Relaxed structures from a DFT study of an O vacancy near the interface of monoclinic HfO2(001) on amorphous SiO2

They can include metastable forms and reference structures, such as a clean host or a free molecule. Learned potentials proposed many of the starting structures, and made any amorphous part.

A periodic cell (Hf50O177Si39, charge +2), relaxed in HSE06:
266
Lattice="11.4649 0 0 0.1224 11.5557 0 0 0 26.6217" pbc="T T T"
O 10.462 1.794 0.048
O 1.015 6.656 0.107
O 2.802 8.485 0.125
O 7.888 8.838 0.127
O 6.291 4.002 0.223
O 9.697 5.292 0.523
O 0.537 9.29 0.498
O 7.365 0.351 0.601
O 5.457 6.96 0.763
Hf 5.658 11.408 0.788
Hf 3.557 6.719 0.966
Hf 9.964 9.015 0.987
Hf 0.629 2.208 1.223
Hf 7.844 4.481 1.215
Hf 9.077 0.767 1.391
Hf 4.925 3.234 1.435
Hf 2.376 10.097 1.438
Hf 0.132 5.569 1.575
O 1.294 0.417 1.68
O 3.674 4.81 1.71
Hf 6.844 7.929 1.683
O 8.392 2.701 1.819
O 5.944 9.705 1.902
O 10.64 7.345 1.984
O 5.583 1.482 2.393
O 10.147 10.696 2.367
O 0.903 3.754 2.496
O 7.78 6.146 2.451
O 3.322 8.406 2.542
O 3.954 11.051 2.466
O 10.803 1.732 2.685
O 1.785 6.256 2.72
O 8.634 8.655 2.717
O 6.363 4.016 2.794
O 3.47 2.763 3.05
O 10.357 5.118 3.228
O 1.279 9.766 3.177
O 8.155 0.541 3.26
O 5.897 7.567 3.488
Hf 0.364 11.545 3.64
Hf 7.2 2.285 3.719
Hf 2.656 4.576 3.655
Hf 9.535 6.973 3.721
Hf 4.867 9.344 3.689
Hf 3.996 1.05 3.984
Hf 1.821 7.936 4.103
Hf 8.689 10.287 4.11
Hf 10.885 3.367 4.181
Hf 6.356 5.685 4.197
O 1.978 0.737 4.367
O 4.357 5.321 4.442
O 6.684 10.014 4.45
O 8.906 3.02 4.523
O 11.28 7.563 4.53
O 5.888 1.317 5.02
O 10.585 10.575 5.011
O 1.347 3.643 5.057
O 8.256 5.94 5.112
O 3.685 8.248 5.124
O 4.381 10.738 5.229
O 11.208 1.472 5.296
O 6.653 3.778 5.367
O 2.103 6.088 5.358
O 9.01 8.393 5.362
O 3.625 2.098 5.798
O 1.402 9.006 5.845
O 10.539 4.393 5.942
O 8.309 11.307 5.905
O 5.985 6.59 6.03
Hf 1.638 1.739 6.266
Hf 10.905 8.622 6.337
Hf 6.305 10.966 6.272
Hf 8.517 4.061 6.368
Hf 3.955 6.357 6.361
Hf 9.939 0.428 6.714
Hf 5.344 2.756 6.712
Hf 3.139 9.659 6.722
Hf 0.819 5.077 6.787
Hf 7.736 7.357 6.803
O 2.196 11.464 7.018
O 9.02 2.247 7.133
O 4.41 4.542 7.128
O 6.755 9.132 7.083
O 11.367 6.869 7.219
O 6.237 1.051 7.635
O 10.916 10.281 7.611
O 1.685 3.351 7.676
O 4.032 7.958 7.734
O 8.607 5.656 7.764
O 0.141 1.287 7.925
O 4.812 10.524 7.873
O 7.055 3.623 7.984
O 2.484 5.913 8.009
O 9.393 8.19 8.023
O 8.864 0.084 8.499
O 4.285 2.422 8.489
O 2.03 9.297 8.457
O 11.198 4.714 8.597
O 6.7 7.039 8.661
Hf 7.95 1.877 8.912
Hf 5.699 8.811 8.927
Hf 1.126 11.118 8.867
Hf 3.36 4.212 8.97
Hf 10.266 6.515 9.077
Hf 4.731 0.599 9.274
Hf 0.186 2.899 9.373
Hf 9.407 9.834 9.361
Hf 7.137 5.212 9.453
Hf 2.52 7.559 9.45
O 2.74 0.254 9.651
O 7.42 9.536 9.722
O 9.67 2.443 9.873
O 5.132 4.888 9.858
O 0.562 7.101 9.913
O 6.616 0.857 10.239
O 11.288 10.15 10.179
O 2.051 3.193 10.284
O 9.008 5.371 10.386
O 4.462 7.748 10.366
O 0.503 1.002 10.537
O 7.376 3.302 10.531
O 5.165 10.243 10.484
O 2.871 5.612 10.621
O 9.729 7.915 10.731
O 4.348 1.642 11.037
O 2.143 8.837 11.078
O 9.002 10.96 11.123
O 11.286 3.879 11.249
Hf 2.355 1.225 11.521
O 6.757 6.132 11.52
Hf 9.254 3.642 11.608
Hf 4.745 5.927 11.629
Hf 7.093 10.471 11.599
Hf 0.144 8.248 11.712
Hf 6.157 2.212 11.793
Hf 10.79 11.546 11.83
Hf 3.885 9.476 11.882
Hf 1.58 4.609 12.04
O 3.042 11.143 12.319
Hf 8.443 7.057 12.445
O 7.558 8.78 12.385
O 5.043 3.872 12.489
O 1.498 6.87 12.56
O 11.046 9.841 12.689
O 9.663 1.656 12.794
O 2.577 2.907 12.839
O 7.232 0.681 12.866
O 7.645 3.077 13.04
O 4.032 7.711 12.977
O 9.38 4.956 13.127
O 5.471 10.525 13.07
O 0.721 0.66 13.157
O 10.521 7.079 13.194
O 3.32 5.395 13.271
Si 4.028 3.129 13.55
O 4.807 1.616 13.582
Si 8.275 1.708 13.646
Si 2.747 6.888 13.586
O 0.498 4.785 13.659
Si 10.623 5.595 13.98
Si 5.053 0.069 14.227
O 1.623 9.835 14.273
O 8.141 6.999 14.426
Si 0.849 11.295 14.478
O 3.939 3.524 15.069
O 2.324 7.415 15.055
O 10.803 11.023 15.052
O 3.935 11.099 15.072
O 8.22 1.678 15.267
O 6.159 0.253 15.375
Si 1.642 8.808 15.539
O 10.498 5.424 15.597
O 1.524 0.404 15.747
O 8.983 9.155 15.721
Si 8.274 7.683 15.866
O 0.1 8.667 15.986
Si 10.405 9.814 16.067
Si 6.916 1.378 16.236
Si 2.925 11.131 16.315
O 6.029 2.732 16.459
Si 4.635 3.575 16.513
O 6.811 7.804 16.521
O 2.504 9.594 16.676
O 4.763 5.146 16.844
O 9.092 6.896 17.05
Si 10.33 5.874 17.147
O 3.569 2.936 17.536
O 3.432 0.297 17.607
O 10.405 10.434 17.551
O 7.234 0.742 17.688
O 0.209 6.617 17.672
O 4.615 7.674 17.777
Si 6.135 8.256 17.899
Si 4.22 6.115 18.027
O 6.394 9.84 17.987
O 10.085 4.728 18.323
O 2.642 5.986 18.275
Si 3.165 1.67 18.424
Si 7.115 11.069 18.739
O 1.614 1.702 18.849
Si 1.235 6.437 18.897
Si 10.166 10.676 19.11
O 5.002 5.59 19.339
O 6.691 7.612 19.301
O 8.571 10.73 19.383
O 10.818 0.456 19.58
O 4.108 1.711 19.725
O 1.433 7.814 19.729
Si 10.726 4.455 19.819
O 0.611 5.348 19.916
O 6.073 11.392 19.933
Si 0.466 1.545 19.966
O 10.864 9.484 19.972
O 11.149 2.926 20.104
Si 6.147 6.358 20.162
O 7.351 5.351 20.489
Si 0.817 9.017 20.564
Si 4.968 0.808 20.735
O 1.935 10.203 20.672
O 9.755 4.807 21.076
O 1.251 1.075 21.369
O 3.808 0.046 21.647
O 5.957 1.686 21.633
O 5.444 6.744 21.588
Si 8.298 4.96 21.733
Si 2.345 11.378 21.679
O 5.17 4.101 22.109
O 0.618 8.671 22.145
O 7.708 3.587 22.435
Si 6.211 2.952 22.578
Si 4.993 5.617 22.653
O 8.242 6.171 22.846
O 3.494 5.754 23.168
O 1.911 10.795 23.359
Si 0.731 9.415 23.535
O 5.934 5.714 23.973
O 10.828 10.049 24.011
O 5.836 2.391 24.076
Si 7.288 6.548 24.115
O 1.528 4.712 24.241
O 9.727 0.791 24.338
O 3.417 1.158 24.259
O 10.965 3.058 24.36
O 6.914 8.096 24.362
O 8.195 10.269 24.464
Si 3.054 5.074 24.569
O 1.308 8.43 24.632
O 10.615 5.54 24.744
Si 2.272 0.193 24.839
Si 9.645 10.809 24.816
Si 4.475 2.234 24.927
O 3.741 3.653 24.991
Si 0.203 4.361 25.016
Si 10.853 1.647 25.066
O 0.895 1.006 25.168
Si 7.157 9.37 25.338
O 8.068 6.042 25.463
O 3.352 6.047 25.772
Si 9.647 6.251 25.797
O 5.867 10.224 25.785
O 10.082 7.769 25.98
O 2.838 10.982 26.142
Si 1.295 8.15 26.219
O 9.854 10.781 26.424
O 4.678 1.731 26.493
O 0.551 3.987 26.598

A periodic cell (Hf50O177Si39, charge +1, net moment 1 μB), relaxed in HSE06:
266
Lattice="11.4649 0 0 0.1224 11.5557 0 0 0 26.6217" pbc="T T T"
O 0.53 4.121 -0.003
O 7.833 8.859 0.044
O 3.835 11.036 0.086
O 10.199 1.95 0.155
O 1.206 6.755 0.176
O 6.384 4.257 0.36
O 9.7 5.367 0.467
O 0.624 9.353 0.526
O 7.322 0.265 0.613
O 5.372 7.144 0.618
Hf 3.495 6.715 0.807
Hf 10.017 9.051 1.014
Hf 5.475 0.01 1.142
Hf 0.624 2.139 1.071
Hf 7.99 4.491 1.323
Hf 9.021 0.752 1.413
Hf 5.006 3.387 1.528
Hf 2.463 10.091 1.496
Hf 0.169 5.561 1.553
Hf 6.802 7.944 1.616
O 1.347 0.375 1.74
O 3.763 4.941 1.817
O 8.299 2.643 1.929
O 5.943 9.723 1.928
O 10.677 7.362 1.993
O 7.773 6.192 2.438
O 10.145 10.698 2.405
O 5.58 1.524 2.503
O 0.939 3.742 2.458
O 3.304 8.412 2.513
O 10.821 1.701 2.692
O 8.629 8.662 2.689
O 4.001 11.049 2.72
O 1.736 6.251 2.775
O 6.42 4.032 2.911
O 3.54 2.821 3.116
O 10.293 5.071 3.136
O 1.31 9.77 3.231
O 8.102 0.503 3.304
O 5.866 7.544 3.436
Hf 0.258 0.01 3.635
Hf 2.65 4.6 3.679
Hf 9.533 6.973 3.69
Hf 4.875 9.334 3.75
Hf 7.236 2.287 3.81
Hf 3.979 1.099 4.1
Hf 10.925 3.338 4.124
Hf 1.807 7.939 4.1
Hf 8.696 10.268 4.126
Hf 6.344 5.718 4.219
O 1.979 0.766 4.428
O 4.362 5.309 4.518
O 11.269 7.547 4.544
O 6.68 9.981 4.496
O 8.946 3.006 4.556
O 10.588 10.57 5.028
O 5.882 1.319 5.102
O 1.347 3.63 5.062
O 8.254 5.945 5.106
O 3.674 8.24 5.129
O 11.199 1.477 5.316
O 4.4 10.722 5.334
O 6.687 3.769 5.436
O 2.103 6.078 5.389
O 9.004 8.389 5.359
O 3.616 2.111 5.896
O 10.555 4.42 5.901
O 1.402 8.98 5.879
O 8.311 11.304 5.925
O 5.982 6.628 6.043
Hf 1.615 1.741 6.305
Hf 10.902 8.621 6.341
Hf 6.307 10.96 6.318
Hf 8.556 4.062 6.38
Hf 3.95 6.347 6.386
Hf 9.939 0.421 6.719
Hf 3.135 9.655 6.745
Hf 5.368 2.763 6.767
Hf 0.807 5.077 6.787
Hf 7.742 7.358 6.81
O 2.185 11.455 7.046
O 6.766 9.131 7.123
O 9.028 2.246 7.159
O 4.434 4.553 7.18
O 11.363 6.868 7.236
O 10.917 10.278 7.628
O 6.243 1.045 7.689
O 1.678 3.361 7.7
O 8.61 5.662 7.765
O 4.03 7.961 7.753
O 0.14 1.289 7.945
O 4.817 10.516 7.928
O 7.068 3.617 8.024
O 2.483 5.913 8.034
O 9.391 8.192 8.029
O 8.864 0.077 8.515
O 4.3 2.428 8.543
O 2.03 9.297 8.491
O 11.173 4.702 8.595
O 6.698 7.029 8.676
Hf 7.95 1.866 8.934
Hf 1.123 11.114 8.885
Hf 3.358 4.213 8.994
Hf 5.701 8.804 8.953
Hf 10.261 6.512 9.081
Hf 4.733 0.594 9.309
Hf 0.185 2.9 9.387
Hf 9.405 9.828 9.373
Hf 7.128 5.206 9.464
Hf 2.519 7.557 9.464
O 2.737 0.254 9.674
O 7.42 9.533 9.744
O 9.673 2.428 9.89
O 5.126 4.88 9.889
O 0.561 7.088 9.928
O 11.285 10.141 10.196
O 6.618 0.847 10.276
O 2.047 3.187 10.306
O 8.998 5.364 10.387
O 4.457 7.739 10.387
O 5.168 10.233 10.519
O 0.498 0.996 10.553
O 7.373 3.29 10.558
O 2.866 5.608 10.645
O 9.725 7.912 10.728
O 4.346 1.629 11.075
O 2.14 8.829 11.102
O 9.002 10.955 11.142
O 11.282 3.88 11.252
Hf 2.348 1.216 11.542
O 6.745 6.123 11.523
Hf 9.246 3.623 11.61
Hf 7.091 10.468 11.621
Hf 4.737 5.921 11.652
Hf 0.139 8.242 11.72
Hf 6.156 2.204 11.824
Hf 10.789 11.537 11.845
Hf 3.881 9.468 11.906
Hf 1.579 4.599 12.05
O 3.041 11.136 12.339
Hf 8.423 7.039 12.432
O 7.551 8.771 12.393
O 5.038 3.867 12.518
O 1.485 6.871 12.586
O 11.05 9.832 12.701
O 9.664 1.652 12.808
O 7.236 0.672 12.892
O 2.573 2.9 12.857
O 4.029 7.702 12.996
O 7.646 3.068 13.066
O 9.364 4.958 13.092
O 5.469 10.518 13.098
O 0.725 0.659 13.165
O 10.496 7.079 13.196
O 3.306 5.391 13.291
O 4.81 1.61 13.609
Si 4.022 3.117 13.572
Si 2.739 6.887 13.606
Si 8.279 1.7 13.669
O 0.483 4.779 13.656
Si 10.602 5.586 13.952
Si 5.053 0.062 14.254
O 1.632 9.84 14.285
O 8.044 6.928 14.392
Si 0.854 11.296 14.49
O 10.802 11.02 15.043
O 3.914 3.509 15.09
O 2.33 7.425 15.075
O 3.931 11.103 15.097
O 8.23 1.665 15.289
O 6.166 0.246 15.394
O 10.421 5.384 15.545
O 8.997 9.082 15.54
Si 1.647 8.819 15.557
O 1.52 0.413 15.757
Si 8.224 7.664 15.802
O 0.103 8.67 15.985
Si 10.367 9.776 16.001
Si 6.917 1.378 16.253
Si 2.922 11.149 16.342
O 6.04 2.742 16.439
Si 4.647 3.583 16.518
O 6.79 7.905 16.482
O 2.496 9.612 16.697
O 4.8 5.161 16.809
O 9.022 6.87 16.994
Si 10.252 5.835 17.087
O 10.198 10.351 17.481
O 3.439 0.332 17.616
O 3.603 2.966 17.569
O 0.135 6.566 17.596
O 7.205 0.76 17.715
O 4.584 7.692 17.705
Si 6.091 8.296 17.868
Si 4.188 6.136 17.957
O 6.304 9.882 18.015
O 2.602 5.988 18.108
O 10.014 4.656 18.213
Si 3.137 1.702 18.438
O 1.56 1.741 18.742
Si 1.193 6.35 18.788
Si 7.05 11.097 18.776
Si 10.079 10.595 19.055
O 4.904 5.631 19.312
O 6.64 7.616 19.252
O 10.798 0.358 19.421
O 8.498 10.717 19.406
Si 10.7 4.355 19.683
O 0.64 5.159 19.73
O 1.335 7.683 19.673
O 4.03 1.745 19.773
Si 0.411 1.468 19.851
O 10.751 9.364 19.865
O 11.014 2.812 19.988
O 6.025 11.467 19.962
Si 6.098 6.356 20.108
O 7.306 5.329 20.351
Si 0.707 8.906 20.487
O 1.804 10.106 20.458
Si 4.84 0.792 20.789
O 9.758 4.822 20.916
O 1.19 0.994 21.212
Si 8.296 4.919 21.558
O 5.436 6.742 21.554
Si 2.186 11.221 21.578
O 3.793 11.495 21.563
O 5.774 1.637 21.792
O 0.462 8.515 22.047
O 5.29 4.129 22.115
O 7.785 3.502 22.215
Si 6.294 2.944 22.569
Si 5.028 5.627 22.654
O 8.243 6.122 22.672
O 1.701 10.604 23.021
O 3.524 5.655 23.178
Si 0.679 9.374 23.391
O 5.969 5.843 23.955
Si 7.38 6.595 23.961
O 10.738 9.903 23.964
O 7.11 8.18 24.139
O 6.176 2.574 24.161
O 1.548 4.514 24.193
O 9.977 0.779 24.369
O 4.368 0.679 24.468
O 10.76 3.183 24.463
Si 3.092 4.8 24.489
O 8.226 10.45 24.5
O 1.252 8.428 24.573
O 3.759 3.324 24.66
O 10.795 5.715 24.74
Si 9.751 10.829 24.818
Si 4.825 2.163 24.97
Si 0.205 4.394 25.013
Si 4.322 10.761 25.136
Si 10.858 1.785 25.236
Si 7.255 9.382 25.209
O 8.184 6.136 25.287
O 5.823 10.136 25.493
Si 9.713 6.33 25.742
O 0.886 1.494 25.768
O 3.415 5.649 25.798
O 10.146 7.836 26.023
Si 1.325 8.24 26.159
O 9.903 10.787 26.447
O 4.928 1.974 26.61
O 2.873 8.6 26.596

A periodic cell (Hf50O177Si39), relaxed in HSE06:
266
Lattice="11.4649 0 0 0.1224 11.5557 0 0 0 26.6217" pbc="T T T"
O 10.589 1.764 0.082
O 0.564 4.079 0.057
O 2.855 8.672 0.083
O 7.928 8.815 0.095
O 3.406 11.375 0.115
O 1.169 6.762 0.209
O 6.321 4.215 0.316
O 9.69 5.318 0.514
O 0.57 9.333 0.512
O 7.391 0.331 0.619
Hf 5.612 11.431 0.701
O 5.43 7.049 0.773
Hf 3.521 6.819 0.953
Hf 9.994 9.022 0.951
Hf 0.774 2.264 1.222
Hf 7.903 4.513 1.292
Hf 9.109 0.777 1.365
Hf 4.936 3.316 1.458
Hf 2.407 10.138 1.528
Hf 0.149 5.612 1.578
O 3.661 4.902 1.72
Hf 6.821 8.001 1.674
O 1.205 0.344 1.787
O 8.376 2.686 1.83
O 5.883 9.752 1.897
O 10.641 7.367 2.004
O 5.537 1.506 2.421
O 10.134 10.693 2.371
O 0.916 3.809 2.541
O 7.767 6.193 2.478
O 3.301 8.396 2.559
O 10.823 1.752 2.747
O 8.626 8.676 2.716
O 3.907 11.005 2.746
O 1.734 6.284 2.796
O 6.375 4.031 2.85
O 3.489 2.826 3.104
O 10.313 5.118 3.204
O 8.164 0.55 3.27
O 1.268 9.76 3.273
O 5.896 7.593 3.498
Hf 0.228 0.019 3.646
Hf 7.186 2.267 3.713
Hf 2.637 4.613 3.674
Hf 9.512 6.987 3.709
Hf 4.854 9.372 3.737
Hf 3.989 1.083 4.012
Hf 1.793 7.956 4.121
Hf 8.685 10.302 4.092
Hf 10.874 3.362 4.153
Hf 6.34 5.718 4.196
O 1.958 0.793 4.41
O 8.883 3.04 4.527
O 4.346 5.36 4.471
O 6.674 10.036 4.465
O 11.253 7.561 4.56
O 10.558 10.568 5.036
O 5.88 1.325 5.052
O 1.325 3.65 5.086
O 8.237 5.947 5.126
O 3.661 8.262 5.15
O 11.179 1.482 5.34
O 4.393 10.738 5.336
O 6.632 3.789 5.399
O 2.089 6.085 5.401
O 8.978 8.395 5.371
O 3.613 2.105 5.856
O 10.519 4.403 5.948
O 1.383 8.985 5.912
O 8.296 11.321 5.914
O 5.97 6.61 6.049
Hf 1.618 1.748 6.275
Hf 10.877 8.628 6.338
Hf 6.3 10.972 6.292
Hf 8.505 4.065 6.356
Hf 3.939 6.364 6.371
Hf 9.922 0.428 6.708
Hf 5.338 2.766 6.72
Hf 3.127 9.667 6.739
Hf 0.792 5.077 6.781
Hf 7.721 7.36 6.798
O 2.169 11.463 7.042
O 8.994 2.247 7.142
O 4.392 4.55 7.149
O 6.739 9.135 7.106
O 11.336 6.867 7.235
O 10.897 10.286 7.634
O 6.222 1.059 7.662
O 1.666 3.365 7.702
O 8.588 5.664 7.773
O 4.016 7.965 7.758
O 0.123 1.294 7.947
O 4.803 10.524 7.926
O 7.04 3.629 8.001
O 2.465 5.923 8.033
O 9.372 8.198 8.032
O 8.84 0.084 8.511
O 4.278 2.43 8.521
O 2.025 9.309 8.499
O 11.17 4.712 8.612
O 6.68 7.039 8.677
Hf 7.927 1.875 8.905
Hf 5.683 8.811 8.938
Hf 1.105 11.121 8.872
Hf 3.336 4.214 8.97
Hf 10.247 6.515 9.069
Hf 4.716 0.603 9.283
Hf 0.172 2.899 9.371
Hf 7.113 5.211 9.442
Hf 9.391 9.838 9.357
Hf 2.502 7.562 9.451
O 2.722 0.258 9.667
O 7.406 9.537 9.731
O 9.653 2.437 9.873
O 5.108 4.89 9.865
O 0.543 7.104 9.921
O 11.268 10.143 10.193
O 6.599 0.847 10.254
O 2.032 3.186 10.3
O 8.977 5.376 10.395
O 4.438 7.742 10.385
O 0.481 0.997 10.547
O 7.352 3.293 10.535
O 5.152 10.232 10.51
O 2.846 5.605 10.633
O 9.71 7.911 10.731
O 4.33 1.632 11.059
O 2.121 8.833 11.104
O 8.982 10.955 11.134
O 11.265 3.874 11.251
Hf 2.334 1.214 11.525
O 6.726 6.122 11.513
Hf 9.23 3.625 11.589
Hf 4.72 5.924 11.626
Hf 7.075 10.459 11.604
Hf 0.125 8.244 11.712
Hf 6.141 2.202 11.796
Hf 10.77 11.535 11.83
Hf 3.864 9.468 11.895
Hf 1.562 4.596 12.033
O 3.032 11.141 12.339
Hf 8.419 7.03 12.396
O 7.539 8.762 12.379
O 5.022 3.861 12.491
O 1.472 6.867 12.571
O 11.026 9.834 12.699
O 9.645 1.649 12.798
O 2.553 2.895 12.843
O 7.215 0.671 12.876
O 7.625 3.069 13.044
O 4.012 7.707 12.993
O 9.358 4.943 13.087
O 5.461 10.509 13.084
O 0.7 0.647 13.156
O 10.49 7.068 13.188
O 3.297 5.389 13.27
Si 4.007 3.112 13.543
O 4.788 1.603 13.593
Si 8.257 1.702 13.647
Si 2.725 6.88 13.588
O 0.479 4.778 13.654
Si 10.592 5.576 13.945
Si 5.034 0.055 14.232
O 1.606 9.815 14.268
O 8.061 6.917 14.368
Si 0.827 11.273 14.468
O 10.783 11.004 15.049
O 3.907 3.518 15.057
O 2.309 7.401 15.063
O 3.918 11.071 15.072
O 8.202 1.674 15.269
O 6.14 0.247 15.378
O 10.405 5.361 15.543
Si 1.621 8.794 15.539
O 8.971 9.082 15.55
O 1.504 0.391 15.727
Si 8.221 7.646 15.779
O 11.544 8.643 15.969
Si 10.352 9.759 16.005
Si 6.893 1.379 16.233
Si 2.901 11.123 16.308
O 6.006 2.734 16.437
O 6.769 7.853 16.433
Si 4.612 3.576 16.496
O 2.472 9.589 16.675
O 4.769 5.149 16.8
O 9.023 6.868 16.981
Si 10.246 5.822 17.083
O 3.537 2.953 17.512
O 10.212 10.319 17.494
O 3.41 0.314 17.578
O 0.146 6.533 17.577
O 7.203 0.758 17.689
O 4.573 7.687 17.682
Si 6.084 8.29 17.811
O 6.314 9.876 17.915
Si 4.186 6.131 17.955
O 2.607 5.972 18.148
O 9.993 4.667 18.234
Si 3.084 1.685 18.384
O 1.509 1.712 18.7
Si 7.032 11.077 18.725
Si 1.183 6.345 18.793
Si 10.06 10.58 19.064
O 6.66 7.644 19.197
O 4.951 5.64 19.287
O 10.75 0.362 19.428
O 8.469 10.694 19.379
O 1.313 7.695 19.645
O 3.987 1.734 19.704
Si 10.679 4.358 19.706
O 0.615 5.173 19.749
Si 0.387 1.457 19.843
O 10.735 9.369 19.9
O 5.965 11.412 19.881
O 11.009 2.814 19.988
Si 6.132 6.395 20.076
O 7.348 5.39 20.35
O 1.802 10.109 20.431
Si 0.707 8.906 20.495
Si 4.818 0.784 20.704
O 9.749 4.798 20.959
O 1.183 0.985 21.19
O 5.469 6.801 21.507
O 3.794 11.517 21.531
O 5.806 1.692 21.586
Si 8.286 4.968 21.596
Si 2.192 11.215 21.564
O 5.168 4.17 22.017
O 0.501 8.486 22.049
O 7.686 3.579 22.24
Si 6.18 2.982 22.458
Si 5.016 5.681 22.585
O 8.264 6.178 22.703
O 1.72 10.576 22.986
O 3.53 5.851 23.12
Si 0.709 9.357 23.398
O 5.988 5.78 23.875
O 10.742 9.878 23.918
O 5.922 2.48 23.986
Si 7.362 6.586 24.006
O 9.921 0.749 24.337
O 1.667 4.748 24.347
O 7.022 8.136 24.279
O 11.34 2.889 24.436
O 8.208 10.357 24.461
O 3.421 1.433 24.641
Si 3.175 5.226 24.578
O 1.28 8.428 24.592
O 10.671 5.404 24.744
Si 9.716 10.775 24.765
Si 4.648 2.446 24.972
O 4.044 3.931 25.03
Si 11.101 1.473 25.139
Si 0.336 4.301 25.059
O 1.006 0.613 25.311
O 8.155 6.046 25.314
Si 7.216 9.389 25.303
Si 9.704 6.208 25.743
O 3.421 6.292 25.704
O 5.912 10.199 25.764
Si 2.489 1.088 25.981
O 10.17 7.709 25.982
Si 1.357 8.245 26.183
O 9.891 10.75 26.389
O 5.047 1.938 26.491
